Relaxed surfaces of Cr9Si2BC2O18H6 (P-3)

Miller indices refer to the conventional cell with roughly a = 4.9 Å, c = 38.1 Å. A slab's termination, or an adsorbate's site, needn't be the most stable one. Unless it was free, the lattice is the bulk crystal's, which may come from another functional.

A (0001) slab (2 B, 4 C, 18 Cr, 12 H, 36 O and 4 Si atoms), relaxed in r2SCAN+rVV10+U:
76
Lattice="4.8647 0 0 -2.4323 4.2129 0 0 0 49.8602" pbc="T T F"
B 2.432 1.404 7.146
O 3.171 0.227 7.17
O 1.043 1.353 7.17
O 3.083 2.633 7.17
Cr 0 2.809 8.041
Cr 0 0 8.258
O -0.705 1.484 9.352
O 1.499 2.86 9.352
O -0.794 4.081 9.352
Cr 2.432 1.404 10.299
Cr 0 2.809 10.683
O 3.215 0.117 11.636
O 0.927 1.37 11.636
O 3.156 2.725 11.636
Cr 0 0 12.711
Cr 2.432 1.404 12.92
O -0.73 1.444 13.888
O 1.547 2.859 13.888
O -0.817 4.123 13.888
Si 0 2.809 14.452
C 0 2.809 16.293
H 0.502 1.916 16.676
H -1.024 2.82 16.676
H 0.522 3.689 16.676
H 1.91 0.524 18.746
H 3.456 1.392 18.746
H 1.931 2.297 18.746
C 2.432 1.404 19.128
Si 2.432 1.404 20.969
O 3.248 0.089 21.533
O 0.885 1.355 21.533
O 3.164 2.769 21.533
Cr 0 2.809 22.503
Cr 0 0 22.709
O -0.725 1.485 23.785
O 1.509 2.842 23.785
O -0.784 4.099 23.785
Cr 2.432 1.404 24.738
Cr 0 2.809 25.122
O 3.216 0.114 26.075
O 0.923 1.371 26.075
O 3.158 2.728 26.075
Cr 0 0 27.152
Cr 2.432 1.404 27.358
O -0.731 1.444 28.327
O 1.548 2.857 28.327
O -0.816 4.124 28.327
Si 0 2.809 28.891
C 0 2.809 30.732
H 0.501 1.916 31.115
H -1.024 2.821 31.115
H 0.522 3.689 31.115
H 1.91 0.524 33.185
H 3.456 1.393 33.185
H 1.931 2.297 33.185
C 2.432 1.404 33.567
Si 2.432 1.404 35.408
O 3.249 0.09 35.972
O 0.885 1.354 35.972
O 3.162 2.769 35.972
Cr 0 2.809 36.94
Cr 0 0 37.149
O -0.723 1.488 38.224
O 1.506 2.843 38.224
O -0.782 4.096 38.224
Cr 2.432 1.404 39.178
Cr 0 2.809 39.561
O 3.227 0.132 40.509
O 0.933 1.353 40.509
O 3.137 2.729 40.509
Cr 0 0 41.602
Cr 2.432 1.404 41.82
O -0.65 1.58 42.69
B 0 2.809 42.715
O 1.389 2.86 42.69
O -0.739 3.986 42.69
